Relaxed structures from a DFT study of these cases:
- tetrakis(dimethylamido)hafnium adsorbed on a full inhibitor layer of pyridine (bound by pyridine → C5H4N* + ½ H2; 4.5 per nm²) on bare TiN(100)
- the reaction [C5H4N]* + Hf(NMe2)4 → NMe2* + [C5H4N]Hf(NMe2)3* (Hf(NMe2)4 = tetrakis(dimethylamido)hafnium) at a full inhibitor layer of pyridine (bound by pyridine → C5H4N* + ½ H2; 4.5 per nm²) on bare TiN(100)
- tetrakis(dimethylamido)hafnium adsorbed on a full inhibitor layer of pyridine (bound by pyridine → C5H4N* + ½ H2; 4.5 per nm²), less one molecule per cell, on bare TiN(100)
- the reaction Hf(NMe2)4 → C8H23HfN4* + H* (by C-H scission, on the surface's metal atoms; Hf(NMe2)4 = tetrakis(dimethylamido)hafnium) at a full inhibitor layer of pyridine (bound by pyridine → C5H4N* + ½ H2; 4.5 per nm²), less one molecule per cell, on bare TiN(100)
- the reaction [C5H4N]* + Hf(NMe2)4 → NMe2* + [C5H4N]Hf(NMe2)3* (Hf(NMe2)4 = tetrakis(dimethylamido)hafnium) at a full inhibitor layer of pyridine (bound by pyridine → C5H4N* + ½ H2; 4.5 per nm²), less one molecule per cell, on bare TiN(100)

They can include metastable forms and reference structures, such as a clean host or a free molecule. Learned potentials proposed many of the starting structures, and made any amorphous part.

A slab (C48H56HfN92Ti80), relaxed in r2SCAN+rVV10 with the first 80 atoms held:
277
Lattice="13.3585 0 0 0 13.3585 0 0 0 32.5" pbc="T T F"
N 0 0 6
N 6.679 0 6
Ti 4.676 0.668 6
Ti 11.355 0.668 6
N 2.672 1.336 6
N 9.351 1.336 6
Ti 0.668 2.004 6
Ti 7.347 2.004 6
N 5.343 2.672 6
N 12.023 2.672 6
Ti 3.34 3.34 6
Ti 10.019 3.34 6
N 1.336 4.008 6
N 8.015 4.008 6
Ti 6.011 4.676 6
Ti 12.691 4.676 6
N 4.008 5.343 6
N 10.687 5.343 6
Ti 2.004 6.011 6
Ti 8.683 6.011 6
N 0 6.679 6
N 6.679 6.679 6
Ti 4.676 7.347 6
Ti 11.355 7.347 6
N 2.672 8.015 6
N 9.351 8.015 6
Ti 0.668 8.683 6
Ti 7.347 8.683 6
N 5.343 9.351 6
N 12.023 9.351 6
Ti 3.34 10.019 6
Ti 10.019 10.019 6
N 1.336 10.687 6
N 8.015 10.687 6
Ti 6.011 11.355 6
Ti 12.691 11.355 6
N 4.008 12.023 6
N 10.687 12.023 6
Ti 2.004 12.691 6
Ti 8.683 12.691 6
Ti 0 0 8.112
Ti 6.679 0 8.112
N 4.676 0.668 8.112
N 11.355 0.668 8.112
Ti 2.672 1.336 8.112
Ti 9.351 1.336 8.112
N 0.668 2.004 8.112
N 7.347 2.004 8.112
Ti 5.343 2.672 8.112
Ti 12.023 2.672 8.112
N 3.34 3.34 8.112
N 10.019 3.34 8.112
Ti 1.336 4.008 8.112
Ti 8.015 4.008 8.112
N 6.011 4.676 8.112
N 12.691 4.676 8.112
Ti 4.008 5.343 8.112
Ti 10.687 5.343 8.112
N 2.004 6.011 8.112
N 8.683 6.011 8.112
Ti 0 6.679 8.112
Ti 6.679 6.679 8.112
N 4.676 7.347 8.112
N 11.355 7.347 8.112
Ti 2.672 8.015 8.112
Ti 9.351 8.015 8.112
N 0.668 8.683 8.112
N 7.347 8.683 8.112
Ti 5.343 9.351 8.112
Ti 12.023 9.351 8.112
N 3.34 10.019 8.112
N 10.019 10.019 8.112
Ti 1.336 10.687 8.112
Ti 8.015 10.687 8.112
N 6.011 11.355 8.112
N 12.691 11.355 8.112
Ti 4.008 12.023 8.112
Ti 10.687 12.023 8.112
N 2.004 12.691 8.112
N 8.683 12.691 8.112
Ti 4.675 0.655 10.238
Ti 11.372 0.675 10.221
N 9.349 1.337 10.249
Ti 7.328 2.002 10.227
N 5.336 2.665 10.248
N 12.028 2.681 10.245
Ti 10.023 3.353 10.231
N 8.023 4.014 10.241
Ti 6.031 4.666 10.223
Ti 12.713 4.67 10.227
N 4.003 5.328 10.249
N 10.689 5.358 10.25
Ti 1.976 6.006 10.225
Ti 8.659 6.038 10.225
N 6.674 6.676 10.241
N 13.356 6.683 10.242
Ti 4.683 7.339 10.229
Ti 11.367 7.373 10.246
N 2.675 8.007 10.243
Ti 0.673 8.68 10.229
Ti 7.361 8.684 10.239
Ti 3.317 10.021 10.231
Ti 10.01 10.037 10.242
N 1.332 10.687 10.241
Ti 12.688 11.349 10.236
Ti 6.026 11.371 10.249
N 4.007 12.016 10.248
N 10.683 12.033 10.243
Ti 8.672 12.67 10.237
N 6.681 0.001 10.255
N 2.671 1.322 10.266
Ti 0.667 1.995 10.252
Ti 3.328 3.3 10.254
N 1.34 3.993 10.255
N 9.358 8.027 10.252
N 5.341 9.354 10.255
N 12.02 9.357 10.258
N 8.012 10.683 10.264
Ti 1.994 12.699 10.25
N 13.356 13.357 10.259
N 4.686 0.662 12.235
Ti 9.358 1.356 12.234
Ti 4 5.326 12.232
Ti 10.694 5.366 12.235
N 0.672 8.679 12.217
Ti 5.333 9.34 12.243
N 12.676 11.375 12.231
N 11.337 0.731 12.257
N 0.682 1.959 12.32
N 7.39 2.042 12.264
Ti 8.031 4.03 12.346
N 5.982 4.642 12.277
N 12.686 4.727 12.268
N 2.024 5.961 12.27
N 8.715 6.04 12.279
Ti 2.685 7.995 12.347
N 7.303 8.651 12.277
N 10.046 10.041 12.326
N 1.966 12.655 12.313
Ti 6.696 0.019 12.431
Ti 5.339 2.666 12.364
Ti 12.01 2.709 12.41
N 3.338 3.325 12.449
N 10.024 3.361 12.415
Ti 1.344 3.973 12.376
Ti 0.014 6.694 12.419
Ti 6.654 6.657 12.406
N 4.67 7.328 12.405
N 11.36 7.354 12.432
Ti 9.346 8.028 12.366
Ti 12.026 9.368 12.385
N 3.339 10.007 12.41
Ti 1.345 10.672 12.416
Ti 7.997 10.672 12.449
N 6.013 11.346 12.425
Ti 4.013 11.999 12.355
Ti 10.662 12.036 12.404
N 8.679 12.704 12.411
Ti 13.322 13.353 12.395
Ti 2.682 1.289 12.466
N 5.757 2.07 14.427
C 12.703 3.206 14.446
N 0.632 3.686 14.448
N 7.763 4.737 14.415
C 0.822 7.074 14.447
N 2.091 7.592 14.385
N 8.932 8.61 14.438
N 12.696 9.786 14.412
C 0.587 10.338 14.439
N 3.776 12.604 14.401
C 11.263 12.583 14.425
C 3.135 0.453 14.512
C 6.485 0.906 14.45
C 6.988 5.875 14.453
C 8.249 9.804 14.492
N 12.519 13.128 14.468
H 3.804 8.243 15.329
H 4.773 11.015 15.261
H 8.875 3.312 15.402
H 4.909 3.656 15.438
H 9.755 6.982 15.405
H 10.991 9.245 15.413
C 5.502 2.751 15.547
C 8.267 4.203 15.529
H 2.27 4.366 15.506
C 2.806 7.839 15.485
C 9.233 7.926 15.546
C 11.985 9.641 15.531
C 4.249 11.946 15.466
C 13.021 0.215 15.622
H 0.665 0.621 15.581
C 1.251 3.992 15.591
H 9.524 12.119 15.569
C 10.511 12.56 15.601
C 7.044 0.527 15.674
H 11.015 2.773 15.69
C 12.035 3.143 15.671
C 6.623 6.356 15.714
C 0.276 6.879 15.718
C 1.11 10.692 15.683
H 2.096 11.131 15.731
H 7.682 13.013 15.704
C 2.957 0.942 15.812
H 12.623 6.49 15.8
H 5.984 7.233 15.777
C 7.825 10.231 15.756
H 7.222 11.129 15.828
H 2.467 1.899 15.949
C 12.315 0.185 16.813
C 6.797 1.236 16.842
C 5.979 2.355 16.785
C 0.637 3.875 16.829
C 8.001 4.717 16.789
C 2.304 7.627 16.755
C 8.921 8.383 16.816
C 12.461 9.999 16.777
C 4.085 12.409 16.758
C 11.022 13.045 16.799
C 3.409 0.252 16.929
C 12.668 3.473 16.864
C 7.124 5.789 16.881
C 1.001 7.155 16.868
C 8.185 9.555 16.918
C 0.379 10.535 16.851
H 4.649 4.955 17.635
H 2.907 7.852 17.627
H 4.972 9.084 17.635
H 11.83 9.878 17.649
H 4.485 11.847 17.593
H 12.776 0.568 17.715
H 5.743 2.933 17.666
H 1.179 4.139 17.727
H 8.433 4.25 17.665
H 9.219 7.811 17.685
H 10.426 13.017 17.706
H 7.229 0.916 17.786
H 12.141 3.397 17.81
H 0.793 10.852 17.803
H 3.261 0.663 17.924
H 6.85 6.193 17.851
H 0.562 7.004 17.851
H 7.89 9.936 17.891
H 3.119 5.573 18.247
H 2.847 10.01 18.428
C 3.965 4.919 18.495
H 3.572 3.892 18.569
H 5.942 8.092 18.739
C 5.238 8.927 18.695
H 5.773 9.832 19.023
H 6.475 4.405 19.4
N 4.075 8.677 19.518
C 3.156 9.796 19.462
N 4.604 5.34 19.73
H 3.613 10.714 19.862
H 1.497 4.788 19.975
H 0.061 5.826 19.966
H 2.25 9.591 20.038
C 5.666 4.453 20.143
H 5.3 3.424 20.284
C 0.932 5.515 20.563
Hf 3.755 6.968 20.593
N 1.767 6.635 20.928
H 6.096 4.793 21.087
H 0.219 8.061 21.215
H 0.542 4.993 21.451
C 1.055 7.59 21.754
H 5.743 9.023 21.99
H 1.724 8.392 22.087
N 4.693 7.255 22.37
H 0.641 7.119 22.658
C 5.577 8.312 22.801
H 3.754 5.51 23.081
H 6.556 7.919 23.115
C 4.432 6.298 23.428
H 5.164 8.865 23.658
H 5.357 5.809 23.77
H 3.966 6.771 24.305

A slab (C48H56HfN92Ti80), relaxed in r2SCAN+rVV10 with the first 80 atoms held:
277
Lattice="13.3585 0 0 0 13.3585 0 0 0 32.5" pbc="T T F"
N 0 0 6
N 6.679 0 6
Ti 4.676 0.668 6
Ti 11.355 0.668 6
N 2.672 1.336 6
N 9.351 1.336 6
Ti 0.668 2.004 6
Ti 7.347 2.004 6
N 5.343 2.672 6
N 12.023 2.672 6
Ti 3.34 3.34 6
Ti 10.019 3.34 6
N 1.336 4.008 6
N 8.015 4.008 6
Ti 6.011 4.676 6
Ti 12.691 4.676 6
N 4.008 5.343 6
N 10.687 5.343 6
Ti 2.004 6.011 6
Ti 8.683 6.011 6
N 0 6.679 6
N 6.679 6.679 6
Ti 4.676 7.347 6
Ti 11.355 7.347 6
N 2.672 8.015 6
N 9.351 8.015 6
Ti 0.668 8.683 6
Ti 7.347 8.683 6
N 5.343 9.351 6
N 12.023 9.351 6
Ti 3.34 10.019 6
Ti 10.019 10.019 6
N 1.336 10.687 6
N 8.015 10.687 6
Ti 6.011 11.355 6
Ti 12.691 11.355 6
N 4.008 12.023 6
N 10.687 12.023 6
Ti 2.004 12.691 6
Ti 8.683 12.691 6
Ti 0 0 8.112
Ti 6.679 0 8.112
N 4.676 0.668 8.112
N 11.355 0.668 8.112
Ti 2.672 1.336 8.112
Ti 9.351 1.336 8.112
N 0.668 2.004 8.112
N 7.347 2.004 8.112
Ti 5.343 2.672 8.112
Ti 12.023 2.672 8.112
N 3.34 3.34 8.112
N 10.019 3.34 8.112
Ti 1.336 4.008 8.112
Ti 8.015 4.008 8.112
N 6.011 4.676 8.112
N 12.691 4.676 8.112
Ti 4.008 5.343 8.112
Ti 10.687 5.343 8.112
N 2.004 6.011 8.112
N 8.683 6.011 8.112
Ti 0 6.679 8.112
Ti 6.679 6.679 8.112
N 4.676 7.347 8.112
N 11.355 7.347 8.112
Ti 2.672 8.015 8.112
Ti 9.351 8.015 8.112
N 0.668 8.683 8.112
N 7.347 8.683 8.112
Ti 5.343 9.351 8.112
Ti 12.023 9.351 8.112
N 3.34 10.019 8.112
N 10.019 10.019 8.112
Ti 1.336 10.687 8.112
Ti 8.015 10.687 8.112
N 6.011 11.355 8.112
N 12.691 11.355 8.112
Ti 4.008 12.023 8.112
Ti 10.687 12.023 8.112
N 2.004 12.691 8.112
N 8.683 12.691 8.112
Ti 4.675 0.655 10.238
Ti 11.37 0.674 10.22
N 9.349 1.337 10.249
Ti 7.328 2.002 10.227
N 5.336 2.665 10.249
N 12.028 2.68 10.244
Ti 10.022 3.352 10.233
N 8.022 4.014 10.243
Ti 6.03 4.666 10.222
Ti 12.713 4.669 10.225
N 4.003 5.327 10.249
N 10.689 5.358 10.25
Ti 1.978 6.005 10.224
Ti 8.66 6.038 10.224
N 6.674 6.676 10.242
N 13.356 6.683 10.24
Ti 4.682 7.339 10.231
Ti 11.366 7.372 10.247
N 2.675 8.008 10.246
Ti 0.674 8.681 10.228
Ti 7.36 8.684 10.238
Ti 3.318 10.022 10.232
Ti 10.01 10.037 10.242
N 1.331 10.687 10.242
Ti 12.688 11.349 10.235
N 4.007 12.016 10.25
N 10.683 12.032 10.245
Ti 1.996 12.698 10.249
Ti 8.672 12.671 10.239
N 6.681 0.001 10.257
N 2.671 1.322 10.267
Ti 0.667 1.995 10.251
Ti 3.329 3.3 10.256
N 1.34 3.993 10.257
N 9.357 8.027 10.253
N 5.341 9.354 10.256
N 12.02 9.357 10.259
N 8.012 10.684 10.266
Ti 6.025 11.371 10.252
N 13.356 13.357 10.26
N 4.686 0.662 12.236
Ti 9.357 1.356 12.235
Ti 4 5.326 12.233
Ti 10.694 5.366 12.234
N 0.671 8.679 12.216
Ti 5.334 9.339 12.245
N 12.676 11.374 12.231
N 11.337 0.73 12.256
N 0.681 1.957 12.319
N 7.39 2.043 12.264
Ti 8.03 4.032 12.347
N 5.982 4.642 12.277
N 12.685 4.726 12.267
N 2.024 5.959 12.269
N 8.714 6.041 12.279
Ti 2.682 7.996 12.35
N 7.303 8.651 12.276
N 10.047 10.042 12.326
N 1.964 12.655 12.314
Ti 6.696 0.02 12.433
Ti 5.34 2.666 12.364
Ti 12.009 2.707 12.406
N 10.023 3.361 12.417
Ti 1.342 3.972 12.378
Ti 0.012 6.69 12.413
Ti 6.655 6.657 12.406
N 4.669 7.328 12.407
N 11.359 7.354 12.431
Ti 9.347 8.028 12.364
Ti 12.028 9.368 12.388
N 3.338 10.007 12.41
Ti 1.343 10.675 12.417
N 6.013 11.346 12.427
Ti 4.013 12 12.356
Ti 10.663 12.036 12.406
N 8.679 12.704 12.413
Ti 13.323 13.354 12.395
Ti 2.681 1.288 12.469
N 3.337 3.323 12.45
Ti 7.998 10.672 12.451
N 5.757 2.073 14.429
C 12.692 3.196 14.442
N 7.76 4.742 14.422
C 0.814 7.057 14.43
N 2.077 7.589 14.389
N 8.937 8.608 14.437
N 12.699 9.787 14.419
C 0.592 10.336 14.437
N 3.778 12.605 14.405
C 11.268 12.582 14.426
C 3.136 0.453 14.514
C 6.488 0.91 14.452
N 0.623 3.674 14.456
C 6.986 5.879 14.454
C 8.256 9.802 14.494
N 12.524 13.126 14.467
H 4.783 11.022 15.267
H 8.869 3.319 15.417
H 4.906 3.658 15.439
H 9.762 6.978 15.399
H 3.755 8.283 15.369
H 11.004 9.245 15.439
C 5.504 2.756 15.549
C 8.261 4.211 15.539
H 2.255 4.336 15.533
C 2.766 7.851 15.504
C 9.245 7.923 15.543
C 12.003 9.634 15.546
C 4.255 11.951 15.471
C 13.035 0.201 15.621
H 0.679 0.604 15.578
C 1.235 3.964 15.607
H 9.535 12.111 15.576
C 10.523 12.551 15.606
C 7.051 0.535 15.675
H 10.996 2.749 15.668
C 12.015 3.118 15.661
C 6.619 6.367 15.712
H 12.612 6.409 15.749
C 0.255 6.825 15.688
C 1.134 10.671 15.678
H 2.123 11.104 15.718
H 7.692 13.024 15.705
C 2.961 0.947 15.813
H 5.98 7.244 15.767
C 7.848 10.235 15.762
H 7.249 11.135 15.839
H 2.47 1.903 15.948
C 12.337 0.158 16.817
C 6.805 1.246 16.842
C 5.984 2.363 16.786
C 0.612 3.831 16.84
C 7.993 4.731 16.797
C 2.243 7.622 16.762
C 8.947 8.385 16.815
C 12.502 9.967 16.791
C 4.093 12.418 16.762
C 11.042 13.022 16.805
C 3.415 0.261 16.931
C 12.642 3.433 16.862
C 7.117 5.804 16.883
C 0.958 7.102 16.851
C 8.22 9.562 16.922
C 0.426 10.488 16.856
H 4.586 4.937 17.624
H 2.81 7.882 17.648
H 4.532 9.425 17.632
H 4.497 11.862 17.599
H 12.805 0.53 17.72
H 5.749 2.942 17.668
H 1.15 4.077 17.746
H 8.422 4.266 17.676
H 9.252 7.814 17.683
H 11.883 9.832 17.671
H 10.453 12.984 17.717
H 7.242 0.93 17.785
H 12.109 3.346 17.804
H 0.519 6.913 17.824
H 0.865 10.768 17.81
H 3.269 0.674 17.925
H 6.846 6.214 17.852
H 7.944 9.951 17.896
H 2.979 5.485 18.096
H 5.432 7.981 18.13
C 3.835 4.886 18.426
H 3.498 3.838 18.501
C 5.018 8.927 18.488
H 5.857 9.568 18.797
H 2.94 10.466 19.326
H 6.274 4.5 19.522
H 0.094 5.317 19.61
H 13.049 7.753 19.622
N 4.1 8.703 19.578
N 4.353 5.372 19.692
C 3.551 9.946 20.081
C 5.412 4.535 20.207
H 5.073 3.496 20.348
H 1.533 4.68 20.427
N 1.401 6.78 20.414
C 0.413 7.837 20.449
H 0.885 8.818 20.362
H 4.346 10.638 20.4
C 0.778 5.473 20.46
Hf 3.437 7.002 20.481
H 2.915 9.768 20.958
H 5.76 4.912 21.171
H 0.186 5.332 21.379
H 13.191 7.822 21.385
H 5.647 8.397 22.077
N 4.012 7.13 22.427
C 5.136 7.905 22.908
H 2.447 5.919 23.13
H 5.871 7.273 23.43
C 3.299 6.488 23.512
H 4.819 8.684 23.619
H 3.947 5.794 24.068
H 2.911 7.221 24.236

A slab (C48H56HfN92Ti80), relaxed in r2SCAN+rVV10 with the first 80 atoms held:
277
Lattice="13.3585 0 0 0 13.3585 0 0 0 32.5" pbc="T T F"
N 0 0 6
N 6.679 0 6
Ti 4.676 0.668 6
Ti 11.355 0.668 6
N 2.672 1.336 6
N 9.351 1.336 6
Ti 0.668 2.004 6
Ti 7.347 2.004 6
N 5.343 2.672 6
N 12.023 2.672 6
Ti 3.34 3.34 6
Ti 10.019 3.34 6
N 1.336 4.008 6
N 8.015 4.008 6
Ti 6.011 4.676 6
Ti 12.691 4.676 6
N 4.008 5.343 6
N 10.687 5.343 6
Ti 2.004 6.011 6
Ti 8.683 6.011 6
N 0 6.679 6
N 6.679 6.679 6
Ti 4.676 7.347 6
Ti 11.355 7.347 6
N 2.672 8.015 6
N 9.351 8.015 6
Ti 0.668 8.683 6
Ti 7.347 8.683 6
N 5.343 9.351 6
N 12.023 9.351 6
Ti 3.34 10.019 6
Ti 10.019 10.019 6
N 1.336 10.687 6
N 8.015 10.687 6
Ti 6.011 11.355 6
Ti 12.691 11.355 6
N 4.008 12.023 6
N 10.687 12.023 6
Ti 2.004 12.691 6
Ti 8.683 12.691 6
Ti 0 0 8.112
Ti 6.679 0 8.112
N 4.676 0.668 8.112
N 11.355 0.668 8.112
Ti 2.672 1.336 8.112
Ti 9.351 1.336 8.112
N 0.668 2.004 8.112
N 7.347 2.004 8.112
Ti 5.343 2.672 8.112
Ti 12.023 2.672 8.112
N 3.34 3.34 8.112
N 10.019 3.34 8.112
Ti 1.336 4.008 8.112
Ti 8.015 4.008 8.112
N 6.011 4.676 8.112
N 12.691 4.676 8.112
Ti 4.008 5.343 8.112
Ti 10.687 5.343 8.112
N 2.004 6.011 8.112
N 8.683 6.011 8.112
Ti 0 6.679 8.112
Ti 6.679 6.679 8.112
N 4.676 7.347 8.112
N 11.355 7.347 8.112
Ti 2.672 8.015 8.112
Ti 9.351 8.015 8.112
N 0.668 8.683 8.112
N 7.347 8.683 8.112
Ti 5.343 9.351 8.112
Ti 12.023 9.351 8.112
N 3.34 10.019 8.112
N 10.019 10.019 8.112
Ti 1.336 10.687 8.112
Ti 8.015 10.687 8.112
N 6.011 11.355 8.112
N 12.691 11.355 8.112
Ti 4.008 12.023 8.112
Ti 10.687 12.023 8.112
N 2.004 12.691 8.112
N 8.683 12.691 8.112
Ti 4.676 0.655 10.239
Ti 11.372 0.678 10.226
Ti 7.33 2.003 10.232
N 5.337 2.664 10.247
Ti 10.024 3.352 10.236
N 1.34 3.993 10.247
N 8.024 4.014 10.249
Ti 6.033 4.664 10.221
Ti 12.712 4.668 10.228
N 4.003 5.328 10.246
Ti 1.976 6.007 10.222
Ti 8.662 6.035 10.223
N 6.674 6.676 10.233
N 13.355 6.682 10.242
Ti 4.681 7.341 10.225
Ti 11.368 7.371 10.246
N 2.674 8.008 10.244
N 9.358 8.026 10.248
Ti 0.673 8.68 10.229
Ti 7.362 8.686 10.234
Ti 3.315 10.021 10.23
Ti 10.01 10.037 10.239
N 1.33 10.686 10.242
Ti 12.687 11.349 10.236
Ti 6.026 11.372 10.249
N 4.006 12.016 10.247
N 10.683 12.034 10.242
Ti 8.671 12.672 10.239
N 6.682 0.002 10.258
N 2.671 1.32 10.267
N 9.35 1.338 10.252
Ti 0.665 1.993 10.255
N 12.028 2.681 10.252
Ti 3.329 3.298 10.25
N 10.69 5.357 10.252
N 5.34 9.355 10.253
N 12.019 9.357 10.257
N 8.012 10.685 10.265
Ti 1.993 12.698 10.252
N 13.355 13.356 10.262
N 4.684 0.661 12.235
Ti 9.36 1.359 12.24
Ti 4.002 5.328 12.226
Ti 10.694 5.365 12.238
N 0.67 8.675 12.218
Ti 5.332 9.342 12.24
N 12.674 11.372 12.232
N 11.34 0.732 12.265
N 0.685 1.956 12.318
N 7.39 2.043 12.27
N 5.981 4.641 12.271
N 12.688 4.724 12.273
N 2.026 5.961 12.268
N 8.714 6.04 12.28
Ti 2.684 7.995 12.348
N 7.303 8.653 12.271
N 10.044 10.041 12.323
N 1.964 12.653 12.314
Ti 6.696 0.02 12.438
Ti 5.34 2.669 12.361
Ti 12.02 2.712 12.431
N 3.341 3.325 12.442
N 10.027 3.363 12.427
Ti 1.351 3.977 12.36
Ti 8.03 4.037 12.361
Ti 0.014 6.695 12.421
Ti 6.652 6.666 12.384
N 4.669 7.33 12.399
N 11.359 7.353 12.431
Ti 9.349 8.026 12.357
Ti 12.02 9.369 12.384
N 3.338 10.006 12.409
Ti 1.34 10.669 12.418
N 6.013 11.345 12.426
Ti 4.013 11.995 12.351
Ti 10.657 12.035 12.399
N 8.678 12.705 12.413
Ti 13.318 13.348 12.402
Ti 2.684 1.283 12.47
Ti 7.997 10.668 12.453
N 5.74 2.078 14.423
N 0.702 3.687 14.415
N 7.712 4.779 14.448
C 6.928 5.908 14.418
N 2.097 7.578 14.395
N 8.934 8.587 14.421
N 12.681 9.771 14.417
C 0.58 10.302 14.437
N 3.777 12.579 14.397
C 11.24 12.564 14.421
C 3.134 0.425 14.518
C 6.452 0.903 14.462
C 12.779 3.19 14.475
C 0.83 7.053 14.453
C 8.251 9.778 14.496
N 12.505 13.083 14.483
H 4.756 10.971 15.239
H 9.724 6.918 15.345
H 3.82 8.193 15.339
H 4.888 3.677 15.408
H 2.403 4.364 15.363
H 10.984 9.225 15.44
C 5.453 2.757 15.535
C 1.401 3.968 15.515
C 2.831 7.771 15.493
C 9.199 7.857 15.51
C 11.991 9.596 15.548
C 4.228 11.897 15.455
H 9.475 12.116 15.532
H 0.665 0.494 15.636
H 8.762 3.39 15.555
C 8.127 4.271 15.612
C 6.456 6.413 15.631
H 5.817 7.289 15.619
C 10.475 12.526 15.588
C 13.011 0.115 15.655
C 6.941 0.5 15.707
C 12.211 3.063 15.746
C 0.309 6.795 15.723
C 1.145 10.58 15.681
H 2.145 10.985 15.722
C 2.934 0.885 15.824
H 11.198 2.679 15.829
H 12.659 6.398 15.806
C 7.798 10.16 15.766
H 7.556 12.97 15.762
H 7.202 11.062 15.858
H 2.442 1.838 15.974
C 12.297 0.058 16.842
C 5.861 2.339 16.79
C 0.89 3.783 16.788
C 7.74 4.798 16.837
C 6.85 5.862 16.843
C 2.362 7.473 16.76
C 8.832 8.251 16.784
C 12.511 9.881 16.795
C 4.033 12.327 16.753
C 10.99 12.957 16.804
C 3.355 0.167 16.936
C 6.644 1.197 16.871
C 12.94 3.34 16.9
C 1.062 6.996 16.871
C 8.1 9.425 16.908
C 0.45 10.37 16.861
H 2.99 7.639 17.627
H 9.065 7.618 17.631
H 4.405 11.741 17.585
H 5.592 2.917 17.666
H 1.498 4.009 17.655
H 11.902 9.73 17.678
H 10.386 12.92 17.707
H 12.765 0.392 17.76
H 7.008 0.841 17.831
H 8.087 4.353 17.76
H 6.501 6.279 17.784
H 0.645 6.773 17.848
H 0.909 10.601 17.818
H 3.18 0.554 17.935
H 9.103 2.347 17.855
H 12.504 3.188 17.881
H 10.355 3.59 17.901
H 7.757 9.756 17.884
H 11.47 7.007 18.032
C 9.862 2.82 18.497
H 10.603 2.043 18.738
H 11.684 5.469 18.873
C 11.505 6.542 19.029
H 10.033 8.783 19.184
H 12.385 6.951 19.551
N 9.277 3.394 19.686
H 7.61 2.086 19.798
N 10.286 6.763 19.78
H 6.557 4.751 19.893
C 10.085 8.162 20.089
C 8.465 2.426 20.402
H 5.773 6.222 20.487
H 9.154 8.299 20.644
H 9.043 1.534 20.689
Hf 9.449 5.154 20.703
H 10.911 8.563 20.7
C 6.379 5.354 20.789
H 8.054 2.859 21.324
N 7.63 5.761 21.392
H 5.764 4.754 21.479
N 10.644 4.849 22.326
H 10.415 2.761 22.424
H 6.871 7.474 22.374
H 11.115 6.888 22.528
C 7.425 6.548 22.587
H 12.004 3.346 22.937
C 10.926 3.572 22.947
H 12.414 5.788 23.011
C 11.322 5.929 23.01
H 8.382 6.828 23.035
H 6.853 5.996 23.35
H 10.601 3.55 23.998
H 11.006 6.007 24.062
